Relaxed structures from a DFT study of Ti at the coincidence interface of Mo(110) with TiN(001)

They can include metastable forms and reference structures, such as a clean host or a free molecule. Learned potentials proposed many of the starting structures, and made any amorphous part.

A periodic cell (Mo69N40Ti41), relaxed in r2SCAN with the first 32 atoms held:
150
Lattice="8.1857 0 0 1.819 10.29 0 0 0 22.2019" pbc="T T T"
N 4.09 0.006 18.455
N 6.087 2.063 18.514
N 3.911 8.24 18.514
N 8.182 0.006 18.633
Ti 6.169 0.065 18.627
Ti 4.034 2.012 18.583
Ti 6.021 4.099 18.626
Ti 3.978 6.204 18.626
Ti 5.964 8.291 18.583
Ti 3.829 10.238 18.627
N 2.019 2.012 18.674
Ti 8.172 2.114 18.725
N 4.009 4.093 18.707
N 8.087 4.115 18.713
Ti 1.993 4.153 18.685
N 1.911 6.188 18.713
N 5.989 6.21 18.707
Ti 8.005 6.15 18.685
Ti 1.826 8.189 18.725
N 7.979 8.291 18.674
Mo 4.085 3.926 20.912
Mo 5.914 6.377 20.912
Mo 2.296 1.406 21.02
Mo 7.702 8.897 21.02
Mo 7.676 1.219 21.227
Mo 5.025 1.287 21.184
Mo 6.89 3.856 21.203
Mo 3.109 6.447 21.203
Mo 4.973 9.016 21.184
Mo 2.322 9.084 21.227
Mo 1.296 3.853 21.275
Mo 8.702 6.45 21.275
Mo 4.089 0.003 1.07
Mo 3.178 2.602 1.116
Mo 5.88 2.578 1.101
Mo 5.001 5.149 1.101
Mo 4.116 7.72 1.102
Mo 6.821 7.696 1.117
Mo 1.368 0.045 1.163
Mo 0.458 2.552 1.177
Mo 2.303 5.142 1.154
Mo 7.696 5.156 1.157
Mo 9.54 7.747 1.177
Mo 8.628 10.254 1.163
Mo 2.284 1.283 3.358
Mo 4.995 1.291 3.361
Mo 7.716 1.288 3.379
Mo 1.363 3.856 3.371
Mo 4.099 3.86 3.36
Mo 6.812 3.862 3.368
Mo 3.188 6.432 3.362
Mo 5.899 6.436 3.36
Mo 8.636 6.435 3.37
Mo 2.279 9.003 3.378
Mo 5.002 9.003 3.363
Mo 7.709 9.009 3.361
Mo 1.366 0 5.6
Mo 4.083 0.003 5.573
Mo 0.46 2.567 5.58
Mo 3.189 2.574 5.601
Mo 5.899 2.567 5.583
Mo 2.275 5.149 5.586
Mo 4.998 5.14 5.596
Mo 7.718 5.14 5.573
Mo 4.096 7.72 5.577
Mo 6.812 7.71 5.612
Mo 9.537 7.722 5.577
Mo 8.627 10.286 5.601
Mo 2.285 1.288 7.8
Mo 7.731 1.262 7.811
Mo 1.349 3.814 7.8
Mo 4.088 3.885 7.832
Mo 6.892 3.874 7.783
Mo 3.13 6.416 7.777
Mo 5.885 6.397 7.829
Ti 8.657 6.451 7.805
Mo 2.258 9.012 7.815
Mo 7.696 9.014 7.796
Mo 5.029 1.321 7.851
Mo 4.966 8.957 7.855
Mo 6.405 0.14 9.973
Mo 3.741 2.035 10.03
Mo 8.35 2.442 9.998
Mo 1.65 7.876 10.005
Mo 6.266 8.268 10.029
Mo 3.609 10.154 9.967
Mo 5.721 4.024 10.073
Mo 2.188 4.524 10.072
Mo 7.766 5.801 10.101
Mo 4.269 6.275 10.084
Ti 4.091 0.011 12.056
Ti 8.183 0.007 12.098
Ti 1.995 2.087 12.119
Ti 6.09 2.061 12.125
Ti 3.913 8.249 12.129
Ti 8.003 8.218 12.128
N 2.03 0.007 12.169
N 6.152 0.012 12.171
N 4.027 2.054 12.202
N 8.148 2.079 12.188
Ti 3.993 4.135 12.2
Ti 8.095 4.121 12.184
Ti 1.898 6.191 12.194
N 3.965 6.207 12.249
Ti 6.01 6.168 12.196
N 1.853 8.23 12.198
N 5.973 8.256 12.203
N 1.959 4.145 12.258
N 6.035 4.101 12.254
N 8.046 6.17 12.275
N 4.091 0.009 14.244
Ti 2.038 0.005 14.273
Ti 6.143 0.015 14.275
N 8.183 0.009 14.282
N 1.995 2.066 14.311
Ti 4.039 2.053 14.293
N 6.092 2.062 14.281
Ti 8.143 2.067 14.293
Ti 6.037 4.109 14.346
Ti 3.96 6.195 14.339
Ti 1.858 8.242 14.303
N 3.909 8.245 14.283
N 8.004 8.241 14.314
Ti 5.961 8.254 14.296
Ti 1.959 4.129 14.358
N 3.998 4.124 14.352
N 8.091 4.124 14.351
N 1.909 6.183 14.352
N 6.001 6.182 14.353
Ti 8.039 6.177 14.358
N 2.04 0.009 16.444
Ti 4.089 0.008 16.439
N 6.14 0.007 16.444
N 4.043 2.062 16.449
N 5.956 8.242 16.45
Ti 8.183 0.008 16.484
Ti 1.987 2.057 16.509
Ti 6.101 2.055 16.456
N 8.141 2.06 16.482
N 1.949 4.12 16.528
Ti 3.993 4.117 16.529
N 6.048 4.123 16.497
Ti 8.1 4.112 16.509
Ti 1.899 6.192 16.509
N 3.951 6.181 16.494
Ti 6.007 6.188 16.533
N 8.049 6.185 16.528
N 1.858 8.245 16.486
Ti 8.012 8.25 16.508
Ti 3.897 8.25 16.455

A slab (Mo69N40Ti41), relaxed in r2SCAN with the first 32 atoms held:
150
Lattice="8.1857 0 0 1.819 10.29 0 0 0 33.25" pbc="T T F"
N 4.089 0.005 12.863
N 6.086 2.062 12.922
N 3.911 8.238 12.922
N 8.182 0.005 13.041
Ti 6.168 0.064 13.035
Ti 4.034 2.011 12.991
Ti 6.02 4.098 13.034
Ti 3.977 6.202 13.034
Ti 5.963 8.289 12.991
Ti 3.829 10.236 13.035
N 2.019 2.01 13.082
Ti 8.172 2.113 13.133
N 4.009 4.092 13.115
N 8.086 4.113 13.121
Ti 1.993 4.152 13.093
Ti 8.005 6.148 13.093
N 1.911 6.187 13.121
N 5.988 6.208 13.115
Ti 1.825 8.187 13.133
N 7.979 8.29 13.082
Mo 4.084 3.924 15.32
Mo 5.913 6.376 15.32
Mo 2.296 1.404 15.428
Mo 7.701 8.896 15.428
Mo 7.676 1.217 15.636
Mo 5.024 1.285 15.592
Mo 6.889 3.854 15.612
Mo 3.108 6.446 15.612
Mo 4.973 9.015 15.592
Mo 2.321 9.083 15.636
Mo 1.295 3.851 15.683
Mo 8.702 6.449 15.683
N 2.042 0.005 6.499
N 6.136 0.005 6.499
N 4.043 2.067 6.505
N 8.138 2.067 6.509
N 1.952 4.123 6.532
N 6.045 4.124 6.524
N 3.952 6.176 6.524
N 8.045 6.177 6.532
N 1.859 8.233 6.509
N 5.954 8.233 6.505
Ti 4.089 0.005 6.67
Ti 8.182 0.005 6.69
Ti 1.997 2.068 6.703
Ti 6.091 2.07 6.686
Ti 3.998 4.125 6.713
Ti 8.091 4.125 6.714
Ti 1.906 6.175 6.714
Ti 5.999 6.176 6.713
Ti 3.906 8.23 6.686
Ti 8 8.232 6.703
Ti 2.038 0.005 8.714
N 4.089 0.005 8.677
Ti 6.14 0.005 8.714
N 8.182 0.005 8.716
N 1.997 2.065 8.735
Ti 4.042 2.066 8.722
N 6.092 2.065 8.701
Ti 8.14 2.064 8.722
Ti 1.952 4.121 8.746
Ti 6.044 4.125 8.739
N 8.092 4.122 8.747
N 1.906 6.178 8.747
Ti 3.953 6.175 8.739
Ti 8.045 6.179 8.747
Ti 1.857 8.236 8.722
N 3.905 8.235 8.701
Ti 5.955 8.234 8.723
N 8.001 8.235 8.735
N 3.998 4.122 8.752
N 6 6.178 8.752
Ti 4.089 0.005 10.83
Ti 6.102 2.06 10.843
Ti 3.895 8.24 10.843
N 2.038 0.005 10.872
N 6.14 0.005 10.872
Ti 8.182 0.005 10.861
Ti 1.989 2.057 10.879
N 4.042 2.064 10.872
N 8.141 2.062 10.905
N 1.951 4.12 10.932
Ti 3.994 4.117 10.908
N 6.047 4.125 10.904
Ti 8.098 4.114 10.885
Ti 1.9 6.187 10.885
N 3.951 6.176 10.904
Ti 6.003 6.183 10.909
N 8.047 6.18 10.932
N 1.856 8.238 10.904
N 5.956 8.236 10.872
Ti 8.008 8.243 10.879
Mo 4.088 0.004 17.676
Mo 3.178 2.601 17.723
Mo 5.878 2.581 17.711
Mo 5 5.151 17.711
Mo 4.116 7.721 17.71
Mo 6.821 7.702 17.728
Mo 1.369 0.044 17.78
Mo 0.458 2.552 17.788
Mo 2.303 5.145 17.768
Mo 7.693 5.157 17.764
Mo 9.537 7.75 17.788
Mo 8.63 10.255 17.778
Mo 2.292 1.282 19.973
Mo 4.995 1.296 19.976
Mo 7.708 1.291 19.984
Mo 1.359 3.86 19.971
Mo 4.098 3.862 19.969
Mo 6.817 3.866 19.975
Mo 3.183 6.439 19.972
Mo 5.893 6.442 19.97
Mo 8.641 6.446 19.979
Mo 2.291 9.011 19.988
Mo 5.006 9.007 19.984
Mo 7.704 9.017 19.979
Mo 1.353 0.01 22.211
Mo 4.079 0.006 22.243
Mo 6.818 0 22.203
Mo 0.463 2.574 22.198
Mo 3.177 2.584 22.202
Mo 5.878 2.566 22.195
Mo 7.724 5.143 22.181
Mo 2.281 5.163 22.189
Mo 5.005 5.159 22.195
Mo 4.112 7.75 22.229
Mo 6.833 7.716 22.219
Mo 9.545 7.723 22.204
Mo 7.687 1.327 24.39
Mo 1.352 3.864 24.411
Mo 4.103 3.866 24.428
Mo 6.836 3.885 24.375
Mo 3.184 6.425 24.392
Mo 5.9 6.439 24.445
Mo 8.675 6.424 24.423
Mo 7.709 9.022 24.425
Mo 2.275 1.265 24.452
Mo 5.007 1.319 24.472
Mo 2.27 9.018 24.469
Mo 4.999 8.985 24.457
Mo 3.095 2.55 26.484
Mo 8.63 2.574 26.524
Mo 1.377 7.675 26.507
Mo 7.015 7.663 26.529
Ti 6.815 0.041 26.568
Mo 1.152 0.166 26.551
Mo 2.342 5.076 26.564
Mo 7.676 5.167 26.566
Mo 5.451 3.921 26.741
Mo 4.624 6.19 26.754

A slab (Mo69N40Ti41), relaxed in r2SCAN with the first 32 atoms held:
150
Lattice="8.1857 0 0 1.819 10.29 0 0 0 33.25" pbc="T T F"
N 4.089 0.005 12.863
N 6.086 2.062 12.922
N 3.911 8.238 12.922
N 8.182 0.005 13.041
Ti 6.168 0.064 13.035
Ti 4.034 2.011 12.991
Ti 6.02 4.098 13.034
Ti 3.977 6.202 13.034
Ti 5.963 8.289 12.991
Ti 3.829 10.236 13.035
N 2.019 2.01 13.082
Ti 8.172 2.113 13.133
N 4.009 4.092 13.115
N 8.086 4.113 13.121
Ti 1.993 4.152 13.093
Ti 8.005 6.148 13.093
N 1.911 6.187 13.121
N 5.988 6.208 13.115
Ti 1.825 8.187 13.133
N 7.979 8.29 13.082
Mo 4.084 3.924 15.32
Mo 5.913 6.376 15.32
Mo 2.296 1.404 15.428
Mo 7.701 8.896 15.428
Mo 7.676 1.217 15.636
Mo 5.024 1.285 15.592
Mo 6.889 3.854 15.612
Mo 3.108 6.446 15.612
Mo 4.973 9.015 15.592
Mo 2.321 9.083 15.636
Mo 1.295 3.851 15.683
Mo 8.702 6.449 15.683
N 2.042 0.005 6.498
N 6.136 0.005 6.498
N 4.044 2.067 6.505
N 8.138 2.067 6.509
N 1.952 4.123 6.532
N 6.045 4.124 6.524
N 3.952 6.176 6.523
N 8.045 6.177 6.532
N 1.859 8.233 6.509
N 5.954 8.233 6.505
Ti 4.089 0.005 6.669
Ti 8.182 0.005 6.69
Ti 1.997 2.068 6.703
Ti 6.091 2.07 6.685
Ti 3.998 4.125 6.712
Ti 8.091 4.125 6.714
Ti 1.906 6.175 6.714
Ti 5.999 6.176 6.712
Ti 3.906 8.231 6.685
Ti 8 8.232 6.703
Ti 2.038 0.005 8.713
N 4.089 0.005 8.677
Ti 6.14 0.005 8.713
N 8.182 0.005 8.716
N 1.997 2.065 8.735
Ti 4.042 2.066 8.723
N 6.092 2.065 8.701
Ti 8.14 2.064 8.722
Ti 1.952 4.121 8.746
Ti 6.044 4.125 8.739
N 8.092 4.122 8.747
N 1.906 6.178 8.747
Ti 3.953 6.175 8.739
Ti 8.045 6.179 8.746
Ti 1.857 8.236 8.722
N 3.905 8.235 8.701
Ti 5.955 8.235 8.722
N 8.001 8.235 8.735
N 3.998 4.122 8.752
N 6 6.178 8.751
Ti 4.089 0.005 10.83
Ti 6.102 2.06 10.843
Ti 3.895 8.24 10.843
N 2.038 0.005 10.871
N 6.14 0.005 10.872
Ti 8.182 0.005 10.862
Ti 1.989 2.057 10.879
N 4.042 2.064 10.872
N 8.141 2.062 10.904
N 1.95 4.12 10.932
Ti 3.994 4.117 10.909
N 6.047 4.125 10.903
Ti 8.098 4.114 10.885
Ti 1.9 6.187 10.885
N 3.951 6.176 10.903
Ti 6.003 6.183 10.908
N 8.047 6.18 10.931
N 1.856 8.238 10.904
N 5.956 8.236 10.872
Ti 8.008 8.243 10.879
Mo 4.088 0.005 17.674
Mo 3.177 2.605 17.733
Mo 5.88 2.582 17.708
Mo 4.999 5.151 17.711
Mo 4.115 7.719 17.716
Mo 6.819 7.698 17.726
Mo 1.367 0.049 17.773
Mo 0.457 2.552 17.788
Mo 2.299 5.142 17.769
Mo 7.696 5.157 17.77
Mo 9.538 7.749 17.79
Mo 8.63 10.255 17.778
Mo 2.289 1.288 19.973
Mo 4.995 1.294 19.983
Mo 7.709 1.298 19.982
Mo 1.354 3.87 19.986
Mo 4.101 3.855 19.969
Mo 6.812 3.867 19.981
Mo 3.187 6.432 19.97
Mo 5.9 6.438 19.975
Mo 8.637 6.442 19.976
Mo 2.283 9.007 19.984
Mo 4.999 9.01 19.968
Mo 7.703 9.017 19.973
Mo 1.362 0.013 22.203
Mo 4.094 0.022 22.229
Mo 3.173 2.589 22.203
Mo 5.893 2.567 22.233
Mo 8.633 2.57 22.21
Mo 7.709 5.138 22.206
Mo 2.274 5.151 22.194
Mo 4.995 5.153 22.217
Mo 4.101 7.739 22.197
Mo 6.821 7.73 22.198
Mo 9.542 7.72 22.188
Mo 8.642 10.288 22.208
Mo 2.282 1.286 24.439
Mo 4.995 1.298 24.421
Mo 7.714 1.311 24.439
Mo 4.106 3.848 24.45
Mo 1.351 3.87 24.398
Mo 3.171 6.443 24.427
Mo 5.899 6.441 24.431
Mo 8.61 6.445 24.444
Mo 2.283 9.008 24.39
Mo 7.721 9.028 24.425
Mo 6.812 3.855 24.464
Mo 5.013 9.014 24.46
Mo 5.037 5.236 26.518
Mo 7.765 5.172 26.512
Mo 3.993 7.674 26.493
Mo 1.273 0.016 26.562
Mo 0.546 2.575 26.561
Mo 2.965 2.724 26.588
Mo 2.303 5.093 26.572
Ti 6.785 7.744 26.604
Mo 9.519 7.758 26.569
Mo 8.863 10.145 26.578

A slab (Mo69N40Ti41), relaxed in r2SCAN with the first 32 atoms held:
150
Lattice="8.1857 0 0 1.819 10.29 0 0 0 33.25" pbc="T T F"
N 4.089 0.005 12.863
N 6.086 2.062 12.922
N 3.911 8.238 12.922
N 8.182 0.005 13.041
Ti 6.168 0.064 13.035
Ti 4.034 2.011 12.991
Ti 6.02 4.098 13.034
Ti 3.977 6.202 13.034
Ti 5.963 8.289 12.991
Ti 3.829 10.236 13.035
N 2.019 2.01 13.082
Ti 8.172 2.113 13.133
N 4.009 4.092 13.115
N 8.086 4.113 13.121
Ti 1.993 4.152 13.093
Ti 8.005 6.148 13.093
N 1.911 6.187 13.121
N 5.988 6.208 13.115
Ti 1.825 8.187 13.133
N 7.979 8.29 13.082
Mo 4.084 3.924 15.32
Mo 5.913 6.376 15.32
Mo 2.296 1.404 15.428
Mo 7.701 8.896 15.428
Mo 7.676 1.217 15.636
Mo 5.024 1.285 15.592
Mo 6.889 3.854 15.612
Mo 3.108 6.446 15.612
Mo 4.973 9.015 15.592
Mo 2.321 9.083 15.636
Mo 1.295 3.851 15.683
Mo 8.702 6.449 15.683
N 2.042 0.005 6.499
N 6.136 0.005 6.499
N 4.043 2.067 6.505
N 8.138 2.067 6.509
N 1.952 4.123 6.532
N 6.045 4.124 6.524
N 3.952 6.176 6.524
N 8.045 6.177 6.532
N 1.859 8.233 6.509
N 5.954 8.233 6.505
Ti 4.089 0.005 6.67
Ti 8.182 0.005 6.69
Ti 1.997 2.068 6.703
Ti 6.091 2.07 6.686
Ti 3.998 4.124 6.713
Ti 8.091 4.125 6.714
Ti 1.906 6.175 6.714
Ti 5.999 6.176 6.713
Ti 3.906 8.231 6.686
Ti 8 8.232 6.703
Ti 2.038 0.005 8.714
N 4.089 0.005 8.677
Ti 6.14 0.005 8.714
N 8.182 0.005 8.716
N 1.997 2.065 8.735
Ti 4.042 2.066 8.722
N 6.092 2.065 8.701
Ti 8.14 2.064 8.722
Ti 1.952 4.121 8.746
Ti 6.045 4.125 8.739
N 8.092 4.122 8.747
N 1.906 6.178 8.747
Ti 3.953 6.175 8.739
Ti 8.045 6.179 8.746
Ti 1.857 8.236 8.722
N 3.905 8.235 8.701
Ti 5.955 8.234 8.722
N 8.001 8.235 8.735
N 3.998 4.122 8.752
N 6 6.178 8.752
Ti 4.089 0.005 10.83
Ti 6.102 2.06 10.843
Ti 3.895 8.24 10.843
N 2.038 0.005 10.872
N 6.14 0.005 10.872
Ti 8.182 0.005 10.861
Ti 1.989 2.057 10.879
N 4.042 2.064 10.872
N 8.141 2.062 10.905
N 1.951 4.12 10.932
Ti 3.994 4.117 10.908
N 6.047 4.125 10.903
Ti 8.098 4.114 10.885
Ti 1.9 6.187 10.886
N 3.951 6.175 10.903
Ti 6.003 6.183 10.909
N 8.047 6.18 10.932
N 1.856 8.238 10.904
N 5.956 8.236 10.872
Ti 8.008 8.243 10.88
Mo 4.091 0.005 17.674
Mo 3.175 2.599 17.728
Mo 5.88 2.579 17.712
Mo 4.997 5.149 17.708
Mo 4.119 7.721 17.713
Mo 6.82 7.7 17.728
Mo 1.367 0.044 17.778
Mo 0.46 2.55 17.785
Mo 2.304 5.143 17.767
Mo 7.695 5.157 17.767
Mo 9.537 7.749 17.789
Mo 8.631 10.254 17.778
Mo 2.295 1.28 19.973
Mo 4.992 1.29 19.976
Mo 7.709 1.287 19.986
Mo 1.356 3.857 19.977
Mo 4.103 3.861 19.969
Mo 6.815 3.861 19.966
Mo 3.179 6.435 19.973
Mo 5.899 6.44 19.972
Mo 8.64 6.441 19.978
Mo 2.288 9.009 19.992
Mo 4.999 9.007 19.983
Mo 7.702 9.018 19.977
Mo 1.346 0.002 22.221
Mo 6.814 -0.001 22.211
Mo 0.461 2.577 22.192
Mo 3.175 2.575 22.208
Mo 5.885 2.559 22.202
Mo 4.999 5.149 22.187
Mo 7.724 5.144 22.191
Mo 2.287 5.159 22.183
Mo 4.115 7.739 22.211
Mo 6.822 7.716 22.212
Mo 9.537 7.723 22.198
Mo 4.084 0 22.259
Mo 7.676 1.317 24.419
Mo 1.342 3.849 24.416
Mo 4.113 3.86 24.429
Mo 6.823 3.868 24.366
Mo 3.165 6.428 24.392
Mo 5.9 6.444 24.422
Mo 8.662 6.414 24.405
Mo 2.307 8.991 24.422
Mo 2.274 1.273 24.452
Mo 4.988 1.323 24.484
Mo 5.005 8.982 24.471
Mo 7.737 9.006 24.462
Mo 3.078 2.537 26.494
Mo 8.589 2.63 26.515
Mo 6.907 7.702 26.488
Mo 8.752 10.249 26.518
Mo 1.099 0.156 26.582
Mo 2.347 5.011 26.577
Mo 7.677 5.236 26.553
Ti 1.441 7.619 26.598
Mo 5.46 3.931 26.734
Mo 4.588 6.191 26.732

A slab (Mo70N40Ti41), relaxed in r2SCAN with the first 32 atoms held:
151
Lattice="8.1857 0 0 1.819 10.29 0 0 0 33.25" pbc="T T F"
N 4.089 0.005 12.863
N 6.086 2.062 12.922
N 3.911 8.238 12.922
N 8.182 0.005 13.041
Ti 6.168 0.064 13.035
Ti 4.034 2.011 12.991
Ti 6.02 4.098 13.034
Ti 3.977 6.202 13.034
Ti 5.963 8.289 12.991
Ti 3.829 10.236 13.035
N 2.019 2.01 13.082
Ti 8.172 2.113 13.133
N 4.009 4.092 13.115
N 8.086 4.113 13.121
Ti 1.993 4.152 13.093
Ti 8.005 6.148 13.093
N 1.911 6.187 13.121
N 5.988 6.208 13.115
Ti 1.825 8.187 13.133
N 7.979 8.29 13.082
Mo 4.084 3.924 15.32
Mo 5.913 6.376 15.32
Mo 2.296 1.404 15.428
Mo 7.701 8.896 15.428
Mo 7.676 1.217 15.636
Mo 5.024 1.285 15.592
Mo 6.889 3.854 15.612
Mo 3.108 6.446 15.612
Mo 4.973 9.015 15.592
Mo 2.321 9.083 15.636
Mo 1.295 3.851 15.683
Mo 8.702 6.449 15.683
Ti 5.974 8.192 4.695
N 2.027 0.026 6.532
N 6.139 0.015 6.518
N 4.04 2.079 6.498
N 8.137 2.066 6.517
N 1.953 4.122 6.54
N 6.048 4.11 6.513
N 3.948 6.164 6.546
N 1.86 8.232 6.486
Ti 4.076 0.075 6.604
Ti 6.012 6.106 6.627
N 8.062 6.156 6.572
Ti 3.841 8.241 6.618
N 5.954 8.234 6.557
Ti 8.067 8.22 6.624
Ti 8.177 0.022 6.694
Ti 1.986 2.073 6.71
Ti 6.101 2.071 6.688
Ti 3.989 4.121 6.714
Ti 8.102 4.117 6.722
Ti 1.912 6.157 6.72
Ti 5.954 8.235 8.622
N 4.088 0.004 8.671
N 8.179 0.005 8.717
N 1.995 2.064 8.738
Ti 4.046 2.059 8.724
N 6.092 2.063 8.704
Ti 8.135 2.063 8.736
Ti 6.04 4.13 8.736
N 1.907 6.177 8.747
Ti 3.97 6.187 8.738
N 6.002 6.181 8.743
Ti 1.857 8.236 8.713
N 3.907 8.235 8.694
N 7.998 8.233 8.727
Ti 3.867 10.287 8.719
Ti 7.944 10.284 8.711
Ti 1.957 4.122 8.761
N 3.997 4.124 8.752
N 8.093 4.123 8.751
Ti 8.032 6.186 8.757
Ti 6.102 2.057 10.842
Ti 5.91 10.288 10.838
N 2.038 0.003 10.874
N 6.14 0.003 10.873
Ti 1.989 2.054 10.876
N 4.042 2.06 10.87
N 8.141 2.061 10.909
N 1.95 4.121 10.935
Ti 3.996 4.119 10.903
N 6.046 4.128 10.899
Ti 8.097 4.116 10.882
Ti 1.901 6.19 10.876
N 3.952 6.176 10.905
Ti 6.003 6.19 10.933
N 8.047 6.18 10.937
N 1.856 8.237 10.895
Ti 3.897 8.241 10.852
N 5.957 8.235 10.859
Ti 8.006 8.242 10.901
Ti 10 10.289 10.857
Mo 4.089 0.005 17.677
Mo 3.177 2.6 17.726
Mo 5.879 2.579 17.711
Mo 4.999 5.15 17.711
Mo 4.119 7.721 17.712
Mo 6.821 7.701 17.727
Mo 1.367 0.044 17.779
Mo 0.46 2.551 17.788
Mo 2.304 5.144 17.766
Mo 7.693 5.157 17.767
Mo 9.537 7.749 17.788
Mo 8.63 10.255 17.779
Mo 2.294 1.281 19.977
Mo 4.994 1.294 19.978
Mo 7.707 1.289 19.986
Mo 1.357 3.856 19.976
Mo 4.101 3.859 19.971
Mo 6.817 3.865 19.973
Mo 3.18 6.435 19.973
Mo 5.896 6.44 19.972
Mo 8.64 6.443 19.975
Mo 2.29 9.01 19.986
Mo 5.003 9.006 19.978
Mo 7.703 9.019 19.977
Mo 1.355 0.01 22.21
Mo 6.823 0 22.21
Mo 0.462 2.577 22.199
Mo 3.175 2.584 22.21
Mo 5.883 2.556 22.211
Mo 4.998 5.15 22.195
Mo 7.719 5.138 22.185
Mo 2.278 5.161 22.184
Mo 4.114 7.744 22.211
Mo 6.822 7.715 22.21
Mo 9.535 7.723 22.199
Mo 4.089 0.005 22.251
Mo 2.282 1.272 24.449
Mo 7.692 1.314 24.429
Mo 1.339 3.866 24.419
Mo 4.105 3.855 24.437
Mo 6.824 3.875 24.383
Mo 3.172 6.424 24.383
Mo 5.891 6.444 24.438
Mo 8.658 6.434 24.419
Mo 2.305 8.987 24.429
Mo 7.714 9.028 24.448
Mo 4.991 1.312 24.474
Mo 5.006 8.987 24.473
Mo 3.043 2.578 26.51
Mo 8.609 2.615 26.516
Mo 1.387 7.686 26.515
Mo 6.953 7.724 26.51
Mo 1.164 0.108 26.579
Mo 2.332 5.09 26.56
Mo 7.664 5.211 26.56
Mo 8.831 10.192 26.579
Mo 5.407 4.017 26.75
Mo 4.588 6.287 26.75

A slab (Mo70N40Ti41), relaxed in r2SCAN with the first 32 atoms held:
151
Lattice="8.1857 0 0 1.819 10.29 0 0 0 33.25" pbc="T T F"
N 4.089 0.005 12.863
N 6.086 2.062 12.922
N 3.911 8.238 12.922
N 8.182 0.005 13.041
Ti 6.168 0.064 13.035
Ti 4.034 2.011 12.991
Ti 6.02 4.098 13.034
Ti 3.977 6.202 13.034
Ti 5.963 8.289 12.991
Ti 3.829 10.236 13.035
N 2.019 2.01 13.082
Ti 8.172 2.113 13.133
N 4.009 4.092 13.115
N 8.086 4.113 13.121
Ti 1.993 4.152 13.093
Ti 8.005 6.148 13.093
N 1.911 6.187 13.121
N 5.988 6.208 13.115
Ti 1.825 8.187 13.133
N 7.979 8.29 13.082
Mo 4.084 3.924 15.32
Mo 5.913 6.376 15.32
Mo 2.296 1.404 15.428
Mo 7.701 8.896 15.428
Mo 7.676 1.217 15.636
Mo 5.024 1.285 15.592
Mo 6.889 3.854 15.612
Mo 3.108 6.446 15.612
Mo 4.973 9.015 15.592
Mo 2.321 9.083 15.636
Mo 1.295 3.851 15.683
Mo 8.702 6.449 15.683
Ti 3.035 1.048 4.837
N 2.088 0.037 6.306
N 4.002 2.036 6.298
N 8.098 2.087 6.534
N 6.028 4.119 6.518
N 3.954 6.174 6.513
N 8.048 6.176 6.544
N 1.881 8.236 6.503
N 5.987 8.191 6.539
N 8.001 10.271 6.519
N 1.924 4.162 6.569
Ti 8.177 0.002 6.672
Ti 6.102 2.071 6.667
Ti 1.894 2.166 6.692
Ti 3.994 4.149 6.691
Ti 8.056 4.149 6.73
Ti 1.904 6.182 6.727
Ti 6.005 6.165 6.724
Ti 3.913 8.202 6.663
Ti 8.042 8.206 6.718
Ti 6.019 10.188 6.657
Ti 2.065 0.021 8.647
N 0.01 0.008 8.701
N 4.098 0.001 8.708
Ti 6.143 0.007 8.726
Ti 4.023 2.048 8.665
N 6.082 2.061 8.686
Ti 8.139 2.061 8.738
N 3.992 4.115 8.736
Ti 6.027 4.112 8.739
Ti 3.955 6.173 8.738
Ti 1.878 8.247 8.722
N 3.915 8.241 8.685
Ti 5.956 8.237 8.739
N 8.012 8.234 8.746
N 1.992 2.068 8.764
Ti 1.956 4.119 8.767
N 8.083 4.122 8.757
N 1.907 6.183 8.756
N 6.002 6.172 8.759
Ti 8.046 6.179 8.769
N 2.04 0.004 10.845
Ti 4.089 0.008 10.834
N 4.041 2.064 10.846
Ti 6.104 2.06 10.84
Ti 3.895 8.239 10.84
N 6.144 0.006 10.876
Ti 8.185 0.005 10.861
Ti 1.989 2.054 10.896
N 8.141 2.061 10.911
N 1.95 4.119 10.938
Ti 3.996 4.116 10.905
N 6.045 4.124 10.905
Ti 8.096 4.112 10.886
Ti 1.902 6.187 10.89
N 3.952 6.175 10.902
Ti 6.003 6.182 10.914
N 8.048 6.18 10.94
N 1.86 8.238 10.906
N 5.958 8.236 10.877
Ti 8.013 8.245 10.881
Mo 4.089 0.005 17.676
Mo 3.177 2.6 17.727
Mo 5.879 2.58 17.712
Mo 4.999 5.15 17.71
Mo 4.118 7.721 17.711
Mo 6.821 7.701 17.727
Mo 1.366 0.045 17.778
Mo 0.46 2.552 17.788
Mo 2.304 5.144 17.767
Mo 7.694 5.157 17.767
Mo 9.538 7.749 17.789
Mo 8.63 10.256 17.778
Mo 2.294 1.281 19.976
Mo 4.994 1.294 19.978
Mo 7.707 1.29 19.986
Mo 1.357 3.857 19.975
Mo 4.101 3.86 19.971
Mo 6.817 3.865 19.972
Mo 3.18 6.435 19.973
Mo 5.896 6.441 19.971
Mo 8.64 6.444 19.975
Mo 2.29 9.011 19.986
Mo 5.003 9.006 19.978
Mo 7.703 9.02 19.977
Mo 1.355 0.011 22.209
Mo 4.089 0.005 22.25
Mo 6.823 0 22.209
Mo 0.462 2.578 22.198
Mo 3.175 2.585 22.209
Mo 5.884 2.557 22.21
Mo 7.719 5.139 22.183
Mo 2.278 5.162 22.183
Mo 4.999 5.15 22.194
Mo 4.114 7.744 22.21
Mo 6.822 7.716 22.209
Mo 9.536 7.723 22.198
Mo 2.283 1.272 24.448
Mo 7.693 1.314 24.427
Mo 1.34 3.866 24.418
Mo 4.106 3.856 24.436
Mo 6.825 3.876 24.382
Mo 3.173 6.425 24.382
Mo 5.892 6.444 24.436
Mo 8.658 6.434 24.418
Mo 2.305 8.987 24.428
Mo 7.715 9.028 24.447
Mo 4.992 1.313 24.472
Mo 5.006 8.987 24.472
Mo 3.043 2.577 26.509
Mo 8.61 2.615 26.515
Mo 1.389 7.685 26.514
Mo 6.954 7.724 26.508
Mo 1.166 0.108 26.577
Mo 2.333 5.09 26.559
Mo 7.665 5.21 26.559
Mo 8.833 10.192 26.577
Mo 5.408 4.016 26.749
Mo 4.588 6.286 26.748
